Relaxed point defects in NaBC (P63/mmc)

Each is one defect in a periodic cell, named by the atoms that it adds and removes. Nearby atoms may have rearranged, and its site needn't be the most stable one. Unless it was free, the lattice is the bulk crystal's, which may come from another functional.

One interstitial H atom (B76C76HNa76, charge +1), relaxed in r2SCAN:
229
Lattice="9.823 7.2917 0 -1.4033 12.1528 0 2.8066 0 16.6401" pbc="T T T"
Na 0.002 0.009 0.012
Na 1.412 2.425 0.015
Na 0.004 4.859 0.016
Na 2.809 4.857 0.014
Na 5.613 4.858 0.013
Na 1.401 7.29 0.013
Na 4.207 7.29 0.01
Na 7.017 7.294 0.009
Na -0.004 9.725 0.013
Na 2.802 9.718 0.011
Na 5.614 9.723 0.006
Na 8.424 9.728 0.009
Na 1.403 12.146 0.009
Na 4.209 12.152 0.012
Na 7.02 12.156 0.011
Na 2.809 14.576 0.012
Na 5.617 14.583 0.014
Na 8.422 14.586 0.014
Na 7.02 17.019 0.014
C 1.404 0.808 2.083
C 0.001 3.239 2.084
C 2.807 3.238 2.083
B 1.403 4.053 2.085
B 4.209 4.053 2.082
C 1.404 5.669 2.082
C 4.21 5.669 2.079
C 7.017 5.669 2.079
B -0.001 6.484 2.083
B 2.806 6.484 2.08
B 5.612 6.483 2.078
B 8.419 6.484 2.081
C 0.001 8.1 2.081
C 2.807 8.099 2.078
C 5.614 8.1 2.075
C 8.42 8.1 2.079
B 1.402 8.915 2.081
B 4.209 8.914 2.077
B 7.016 8.915 2.078
B 9.822 8.915 2.084
C 1.404 10.53 2.08
C 4.211 10.53 2.077
C 7.017 10.531 2.078
B -0.001 11.345 2.082
B 2.806 11.345 2.08
B 5.612 11.345 2.079
B 8.419 11.345 2.083
C 2.807 12.96 2.08
C 5.614 12.96 2.08
C 8.421 12.961 2.082
B 1.402 13.775 2.083
B 4.209 13.775 2.081
B 7.016 13.775 2.082
C 4.211 15.391 2.08
C 7.017 15.391 2.081
B 5.613 16.206 2.081
B 8.419 16.206 2.082
C 8.42 17.823 2.081
Na 4.208 7.289 4.15
Na 2.807 9.723 4.15
Na 1.402 2.437 4.162
Na 2.807 4.864 4.156
Na 5.613 4.858 4.151
Na 1.406 7.297 4.155
Na 7.015 7.294 4.152
Na 9.821 7.297 4.157
Na 0.001 9.727 4.155
Na 5.61 9.724 4.151
Na 8.419 9.726 4.159
Na 1.401 12.158 4.154
Na 4.208 12.151 4.154
Na 7.016 12.156 4.155
Na 9.822 12.16 4.16
Na 2.804 14.581 4.155
Na 5.611 14.583 4.154
Na 8.42 14.589 4.155
Na 7.016 17.015 4.153
B 2.807 1.623 6.243
C 2.807 3.239 6.245
B 1.403 4.055 6.245
B 4.209 4.053 6.239
C 1.404 5.671 6.241
C 4.21 5.669 6.24
C 7.016 5.668 6.239
B 2.805 6.484 6.237
B 5.61 6.483 6.234
B 8.417 6.482 6.241
C 2.807 8.1 6.239
C 5.612 8.099 6.236
B 1.403 8.915 6.237
B 4.208 8.914 6.234
B 7.013 8.914 6.24
C 1.405 10.53 6.239
C 4.211 10.53 6.239
C 7.016 10.53 6.243
B 0 11.344 6.242
B 2.807 11.344 6.235
B 5.612 11.345 6.238
B 8.417 11.347 6.244
C 2.809 12.96 6.24
C 5.614 12.961 6.241
C 8.419 12.963 6.241
B 4.209 13.775 6.238
B 7.014 13.776 6.238
B 9.821 13.778 6.237
C 4.21 15.391 6.241
C 7.016 15.392 6.241
C 9.823 15.392 6.241
B 5.611 16.205 6.237
B 8.418 16.206 6.239
C 8.42 17.822 6.244
C 1.405 0.807 6.253
C 8.419 8.099 6.252
B 9.822 8.914 6.254
C 9.823 10.532 6.257
Na 1.417 2.435 8.298
Na 4.219 2.426 8.305
Na 2.805 4.87 8.302
Na 5.603 4.852 8.306
Na 1.404 7.304 8.305
Na 4.199 7.292 8.304
Na 6.985 7.274 8.283
Na 9.825 7.275 8.298
Na 2.819 9.718 8.306
Na 5.607 9.711 8.302
Na 8.409 9.724 8.299
Na 1.435 12.137 8.285
Na 4.222 12.15 8.306
Na 7.015 12.154 8.304
Na 9.822 12.192 8.283
Na 5.613 14.582 8.306
Na 8.413 14.591 8.306
Na 7.007 17.009 8.303
Na 9.831 17.012 8.304
C 2.815 1.61 10.386
B 2.809 3.237 10.394
B 5.613 3.231 10.403
C 4.2 4.044 10.403
C 7.01 4.048 10.4
C 1.398 4.063 10.389
B 1.404 5.684 10.397
B 4.204 5.665 10.401
B 7.003 5.659 10.397
C 2.806 6.484 10.4
C 5.607 6.477 10.398
C 8.407 6.479 10.389
B 2.809 8.098 10.402
B 5.602 8.089 10.396
B 8.358 8.062 10.371
B 11.292 8.062 10.37
C 1.406 8.913 10.4
C 4.21 8.91 10.401
C 7.011 8.902 10.386
C 9.824 8.912 10.409
B 1.419 10.522 10.397
B 4.218 10.523 10.402
B 7.02 10.528 10.393
B 9.825 10.604 10.371
C 2.815 11.338 10.399
C 5.625 11.337 10.402
C 8.425 11.356 10.389
B 2.823 12.95 10.398
B 5.622 12.96 10.402
B 8.423 12.978 10.397
C 4.215 13.769 10.403
C 7.017 13.781 10.399
C 9.823 13.782 10.398
B 7.015 15.394 10.401
B 9.827 15.398 10.401
C 8.418 16.215 10.403
B 8.42 17.82 10.395
C 9.834 18.633 10.388
H 9.831 8.92 11.514
Na 4.234 2.418 12.499
Na 8.407 4.836 12.5
Na 2.814 4.883 12.5
Na 5.608 4.858 12.498
Na 1.409 7.29 12.501
Na 4.207 7.288 12.497
Na 7.003 7.273 12.502
Na 2.812 9.712 12.498
Na 5.595 9.711 12.496
Na 1.419 12.14 12.503
Na 4.218 12.146 12.497
Na 7.014 12.172 12.497
Na 9.826 12.176 12.504
Na 5.615 14.584 12.498
Na 8.422 14.593 12.498
Na 9.84 16.994 12.499
Na 9.824 7.191 12.55
Na 8.335 9.773 12.553
Na 11.319 9.776 12.557
C 9.824 8.914 14.535
C 2.812 1.622 14.57
B 2.816 3.241 14.576
B 5.617 3.237 14.571
C 4.213 4.053 14.571
C 7.017 4.051 14.57
B 4.213 5.669 14.571
B 7.017 5.666 14.57
B 9.825 5.662 14.575
C 2.808 6.484 14.571
C 5.613 6.482 14.568
C 8.419 6.48 14.568
B 2.809 8.099 14.571
B 5.613 8.098 14.569
B 8.419 8.097 14.555
B 11.232 8.097 14.556
C 4.21 8.913 14.568
C 7.014 8.913 14.567
B 1.408 10.528 14.57
B 4.212 10.528 14.568
B 7.014 10.532 14.574
B 9.826 10.533 14.556
C 2.809 11.343 14.567
C 5.613 11.344 14.569
C 8.419 11.347 14.568
C 11.23 11.347 14.569
B 2.812 12.959 14.569
B 5.616 12.96 14.569
B 8.422 12.963 14.569
B 11.23 12.962 14.571
C 4.213 13.774 14.569
C 7.018 13.775 14.569
C 9.825 13.776 14.568
B 7.018 15.389 14.572
B 9.827 15.39 14.571
C 8.421 16.203 14.571
C 11.228 16.205 14.57
C 9.825 18.633 14.568

One interstitial H atom (B76C76HNa76, charge -1), relaxed in r2SCAN:
229
Lattice="9.823 7.2917 0 -1.4033 12.1528 0 2.8066 0 16.6401" pbc="T T T"
Na 0.01 4.852 0.012
Na 5.602 4.851 0.013
Na 1.403 7.297 0.012
Na 4.208 7.293 0.007
Na 7.015 7.293 0.009
Na 0.002 9.739 0.013
Na 2.801 9.737 0.013
Na 5.618 9.722 0.006
Na 8.439 9.717 0.012
Na 7.027 12.15 0.012
Na 5.601 14.578 0.014
Na 8.42 14.587 0.01
Na 7.006 17.011 0.013
Na 1.432 2.412 0.053
Na 1.403 12.192 0.052
Na 2.78 14.562 0.052
C 1.36 0.785 2.022
C 2.804 3.289 2.017
C 2.851 12.936 2.022
C -0.002 3.241 2.082
B 1.417 4.065 2.056
B 4.192 4.063 2.056
C 1.403 5.686 2.068
C 4.209 5.682 2.065
C 7.01 5.667 2.075
B -0.002 6.492 2.075
B 2.804 6.492 2.07
B 5.61 6.485 2.075
B 8.41 6.479 2.072
C -0.003 8.104 2.077
C 2.807 8.108 2.073
C 5.614 8.099 2.078
C 8.408 8.092 2.068
B 1.401 8.927 2.08
B 4.211 8.913 2.073
B 7.015 8.911 2.076
B 9.82 8.896 2.057
C 1.402 10.531 2.085
C 4.223 10.523 2.065
C 7.022 10.526 2.074
B 5.622 11.339 2.071
B 8.431 11.339 2.079
B -0.021 11.351 2.059
B 2.824 11.351 2.056
C 5.625 12.954 2.069
C 8.424 12.964 2.075
B 4.213 13.755 2.058
B 7.02 13.771 2.074
C 4.211 15.393 2.086
C 7.015 15.388 2.075
B 5.599 16.199 2.08
B 8.41 16.203 2.074
C 8.407 17.815 2.066
B 1.404 13.772 2.275
H 1.41 13.756 3.541
Na 2.803 4.839 4.137
Na 5.608 4.87 4.141
Na 1.414 7.298 4.145
Na 4.205 7.286 4.145
Na 7.017 7.292 4.146
Na 9.839 7.303 4.138
Na -0.017 9.713 4.143
Na 2.816 9.722 4.142
Na 5.61 9.726 4.145
Na 8.41 9.72 4.141
Na 4.191 12.162 4.139
Na 7.019 12.15 4.145
Na 9.826 12.172 4.139
Na 5.622 14.574 4.14
Na 8.422 14.587 4.148
Na 7.01 17.018 4.144
Na 1.317 2.486 4.177
Na 1.398 12.035 4.187
Na 2.895 14.637 4.182
B 2.806 1.622 6.239
C 1.404 5.67 6.245
C 4.209 5.67 6.246
C 7.016 5.668 6.24
B 2.805 6.484 6.241
B 5.611 6.483 6.239
B 8.418 6.482 6.239
C 2.807 8.101 6.243
C 5.614 8.099 6.24
C 8.42 8.097 6.244
B 1.402 8.916 6.244
B 4.209 8.914 6.24
B 7.016 8.913 6.238
C 4.212 10.53 6.246
C 7.018 10.528 6.24
B 5.613 11.343 6.239
B 8.421 11.343 6.24
C 5.615 12.959 6.245
C 8.421 12.96 6.241
B 7.016 13.774 6.239
B 9.822 13.777 6.24
C 7.016 15.39 6.241
C 9.823 15.392 6.243
B 5.61 16.204 6.241
B 8.417 16.205 6.241
C 8.419 17.821 6.246
C 1.401 0.806 6.265
C 2.807 3.241 6.265
B 1.406 4.054 6.254
B 4.206 4.055 6.254
B 9.823 8.911 6.253
C 1.404 10.528 6.258
C 9.822 10.531 6.253
B -0.004 11.345 6.256
B 2.809 11.346 6.256
C 2.81 12.959 6.264
B 4.21 13.771 6.254
C 4.212 15.392 6.254
Na 1.406 2.428 8.319
Na 4.21 2.432 8.319
Na 2.807 4.862 8.32
Na 5.612 4.863 8.316
Na 1.403 7.293 8.317
Na 4.209 7.295 8.318
Na 7.017 7.285 8.314
Na 9.821 7.288 8.32
Na 2.806 9.727 8.322
Na 5.614 9.715 8.313
Na 8.422 9.717 8.314
Na 7.016 12.146 8.312
Na 1.404 12.158 8.321
Na 4.214 12.154 8.321
Na 9.824 12.15 8.315
Na 5.612 14.581 8.315
Na 8.418 14.582 8.314
Na 7.014 17.009 8.315
Na 9.823 17.015 8.319
C 2.807 1.621 10.407
B 2.809 3.237 10.405
B 5.615 3.237 10.403
C 1.403 4.051 10.403
C 4.21 4.052 10.403
C 7.017 4.052 10.4
B 1.405 5.667 10.401
B 4.212 5.667 10.402
B 7.019 5.668 10.401
C 2.807 6.482 10.401
C 5.614 6.482 10.4
C 8.42 6.482 10.401
B 2.808 8.098 10.402
B 5.616 8.098 10.401
B 8.422 8.098 10.402
B 11.229 8.098 10.406
C 1.404 8.913 10.402
C 4.21 8.913 10.401
C 7.017 8.913 10.4
C 9.824 8.913 10.404
B 1.406 10.529 10.405
B 4.212 10.529 10.403
B 7.019 10.529 10.4
B 9.825 10.528 10.403
C 2.807 11.343 10.404
C 5.614 11.343 10.4
C 8.42 11.343 10.399
B 2.809 12.96 10.406
B 5.615 12.96 10.402
B 8.421 12.959 10.399
C 4.21 13.774 10.403
C 7.017 13.774 10.399
C 9.823 13.774 10.399
B 7.018 15.39 10.4
B 9.825 15.39 10.401
C 8.42 16.205 10.4
B 8.422 17.82 10.403
C 9.824 18.635 10.405
Na 4.211 2.427 12.49
Na 2.806 4.853 12.488
Na 5.616 4.859 12.487
Na 8.424 4.86 12.488
Na 1.404 7.283 12.485
Na 4.21 7.287 12.486
Na 7.019 7.292 12.486
Na 9.826 7.285 12.49
Na 2.811 9.715 12.488
Na 5.616 9.72 12.488
Na 8.42 9.72 12.489
Na 11.225 9.718 12.489
Na 1.408 12.147 12.49
Na 4.213 12.149 12.489
Na 9.82 12.147 12.485
Na 7.018 12.156 12.488
Na 5.613 14.586 12.489
Na 8.421 14.582 12.486
Na 9.827 17.006 12.487
C 2.808 1.621 14.559
B 2.811 3.236 14.563
B 5.615 3.236 14.561
C 4.211 4.051 14.559
C 7.016 4.051 14.558
B 4.211 5.667 14.559
B 7.019 5.667 14.559
B 9.825 5.667 14.563
C 2.807 6.482 14.561
C 5.613 6.483 14.558
C 8.42 6.482 14.561
B 2.809 8.099 14.563
B 5.615 8.099 14.562
B 8.422 8.098 14.562
B 11.229 8.099 14.56
C 4.21 8.914 14.563
C 7.017 8.913 14.561
C 9.824 8.913 14.561
B 1.406 10.529 14.56
B 4.212 10.532 14.564
B 7.018 10.53 14.559
B 9.826 10.529 14.563
C 2.808 11.344 14.56
C 5.614 11.345 14.559
C 8.421 11.344 14.558
C 11.228 11.343 14.562
B 2.81 12.96 14.561
B 5.614 12.961 14.559
B 8.421 12.96 14.56
B 11.228 12.959 14.563
C 4.211 13.774 14.554
C 7.016 13.774 14.558
C 9.823 13.774 14.561
B 7.016 15.389 14.563
B 9.825 15.39 14.563
C 8.419 16.204 14.562
C 11.227 16.205 14.561
C 9.823 18.635 14.559
Na 5.611 4.869 16.635
Na 7.03 12.149 16.636
Na 11.216 19.434 16.636

One interstitial H atom (B76C76HNa76, atomic moments summing to 0.5 μB), relaxed in r2SCAN:
229
Lattice="9.823 7.2917 0 -1.4033 12.1528 0 2.8066 0 16.6401" pbc="T T T"
Na 1.418 2.42 0.018
Na 7.013 7.294 0.001
Na 1.404 12.175 0.019
Na 2.796 14.572 0.018
Na 7.009 17.01 0
C 1.363 0.785 2.019
C 2.807 3.287 2.017
C 2.849 12.937 2.02
C 0.005 3.237 2.076
B 1.407 4.069 2.06
B 4.203 4.069 2.062
C 1.401 5.682 2.072
C 4.211 5.68 2.071
C 7.01 5.665 2.08
B -0.004 6.491 2.077
B 2.804 6.49 2.075
B 5.611 6.488 2.078
B 8.411 6.48 2.076
C -0.002 8.103 2.079
C 2.808 8.104 2.079
C 5.614 8.099 2.08
C 8.411 8.093 2.073
B 1.401 8.92 2.082
B 4.213 8.915 2.077
B 7.015 8.911 2.079
B 9.816 8.901 2.06
C 1.402 10.53 2.081
C 4.219 10.525 2.071
C 7.023 10.527 2.079
B -0.016 11.344 2.062
B 2.819 11.343 2.061
B 5.62 11.339 2.076
B 8.427 11.34 2.081
C 5.625 12.954 2.073
C 8.423 12.959 2.079
B 4.218 13.759 2.06
B 7.02 13.772 2.079
C 4.207 15.39 2.078
C 7.014 15.388 2.079
B 5.606 16.201 2.082
B 8.412 16.203 2.078
C 8.41 17.814 2.072
B 1.404 13.773 2.188
H 1.403 13.791 3.434
Na 1.317 2.481 4.216
Na 2.804 4.851 4.156
Na 5.615 4.881 4.165
Na 1.405 7.298 4.163
Na 4.207 7.29 4.159
Na 7.017 7.293 4.159
Na 9.83 7.299 4.156
Na -0.01 9.718 4.16
Na 2.812 9.715 4.162
Na 5.611 9.722 4.16
Na 8.407 9.721 4.16
Na 1.407 12.067 4.21
Na 7.016 12.149 4.162
Na 4.202 12.154 4.157
Na 9.82 12.168 4.16
Na 2.896 14.63 4.214
Na 5.628 14.577 4.158
Na 8.419 14.586 4.161
Na 7.011 17.015 4.162
B 2.804 1.624 6.243
C 1.403 5.67 6.244
C 4.209 5.671 6.245
C 7.016 5.669 6.242
B 2.804 6.486 6.242
B 5.611 6.485 6.242
B 8.417 6.484 6.241
C 2.807 8.101 6.242
C 5.613 8.1 6.241
C 8.418 8.099 6.244
B 1.401 8.915 6.244
B 4.208 8.915 6.242
B 7.014 8.914 6.242
C 4.211 10.53 6.245
C 7.016 10.53 6.242
B 5.612 11.345 6.242
B 8.418 11.345 6.243
C 5.614 12.96 6.245
C 8.42 12.961 6.242
B 7.016 13.775 6.242
B 9.822 13.777 6.242
C 7.017 15.391 6.242
C 9.822 15.392 6.242
B 5.611 16.206 6.243
B 8.417 16.207 6.242
C 8.418 17.822 6.244
C 1.401 0.808 6.254
C 2.807 3.242 6.255
B 1.403 4.056 6.253
B 4.207 4.057 6.253
B 9.819 8.913 6.253
C 1.403 10.529 6.254
C 9.82 10.532 6.254
B -0.005 11.345 6.252
B 2.807 11.345 6.253
C 2.809 12.961 6.255
B 4.211 13.774 6.253
C 4.212 15.393 6.253
Na 1.403 2.43 8.323
Na 4.21 2.433 8.323
Na 2.808 4.863 8.324
Na 5.614 4.863 8.324
Na 1.403 7.291 8.321
Na 4.209 7.295 8.322
Na 7.014 7.288 8.319
Na 9.821 7.289 8.323
Na 2.805 9.724 8.324
Na 5.612 9.724 8.321
Na 8.418 9.719 8.319
Na 7.015 12.149 8.317
Na 1.402 12.156 8.323
Na 4.21 12.157 8.325
Na 9.823 12.154 8.32
Na 5.615 14.58 8.323
Na 8.419 14.582 8.319
Na 7.015 17.011 8.319
Na 9.822 17.013 8.322
C 2.806 1.621 10.401
B 2.808 3.237 10.4
B 5.615 3.238 10.4
C 1.403 4.052 10.398
C 4.21 4.052 10.399
C 7.016 4.052 10.398
B 1.405 5.667 10.398
B 4.212 5.668 10.399
B 7.018 5.668 10.398
C 2.806 6.483 10.397
C 5.613 6.483 10.397
C 8.42 6.483 10.397
B 2.808 8.098 10.398
B 5.615 8.099 10.398
B 8.421 8.099 10.398
B 11.228 8.098 10.4
C 1.403 8.913 10.397
C 4.209 8.914 10.397
C 7.016 8.914 10.396
C 9.823 8.913 10.398
B 1.405 10.529 10.399
B 4.211 10.53 10.399
B 7.018 10.529 10.397
B 9.824 10.528 10.398
C 2.806 11.344 10.399
C 5.613 11.344 10.398
C 8.419 11.344 10.396
B 2.808 12.96 10.401
B 5.615 12.96 10.4
B 8.421 12.959 10.397
C 4.21 13.775 10.401
C 7.016 13.774 10.397
C 9.823 13.774 10.396
B 7.018 15.39 10.398
B 9.825 15.389 10.398
C 8.42 16.205 10.397
B 8.421 17.82 10.398
C 9.823 18.635 10.399
Na 4.211 2.429 12.481
Na 2.809 4.857 12.479
Na 5.617 4.86 12.479
Na 8.424 4.859 12.477
Na 1.406 7.286 12.476
Na 4.212 7.29 12.478
Na 7.018 7.292 12.476
Na 9.823 7.285 12.478
Na 2.808 9.721 12.479
Na 5.614 9.723 12.479
Na 8.42 9.72 12.477
Na 11.228 9.717 12.479
Na 1.405 12.149 12.481
Na 9.824 12.145 12.476
Na 4.211 12.151 12.482
Na 7.017 12.155 12.481
Na 5.614 14.585 12.482
Na 8.42 14.575 12.477
Na 9.824 17.008 12.477
C 2.807 1.621 14.56
B 2.811 3.236 14.561
B 5.616 3.238 14.564
C 4.211 4.052 14.561
C 7.017 4.053 14.561
B 4.212 5.668 14.558
B 7.019 5.669 14.557
B 9.824 5.667 14.56
C 2.807 6.483 14.56
C 5.613 6.484 14.558
C 8.42 6.483 14.56
B 2.809 8.099 14.559
B 5.615 8.1 14.559
B 8.422 8.099 14.559
B 11.228 8.098 14.558
C 4.21 8.915 14.561
C 7.017 8.914 14.559
C 9.823 8.913 14.56
B 1.405 10.528 14.558
B 4.212 10.531 14.562
B 7.018 10.529 14.557
B 9.826 10.529 14.559
C 2.807 11.344 14.561
C 5.614 11.345 14.56
C 8.421 11.344 14.558
C 11.228 11.343 14.561
B 2.809 12.959 14.563
B 5.616 12.96 14.562
B 8.423 12.96 14.557
B 11.229 12.959 14.559
C 4.21 13.775 14.567
C 7.017 13.775 14.56
C 9.824 13.774 14.56
B 7.017 15.39 14.561
B 9.825 15.389 14.559
C 8.42 16.205 14.561
C 11.226 16.205 14.56
C 9.822 18.635 14.559
Na 2.809 4.858 16.635
Na 5.616 4.878 16.619
Na 8.415 4.861 16.637
Na 4.206 7.295 16.637
Na 7.017 7.296 16.637
Na 2.806 9.724 16.638
Na 5.611 9.726 16.637
Na 8.424 9.722 16.638
Na 11.234 9.721 16.636
Na 7.034 12.145 16.619
Na 9.831 12.152 16.638
Na 8.417 14.582 16.637
Na 11.225 14.586 16.637
Na 11.214 19.432 16.622
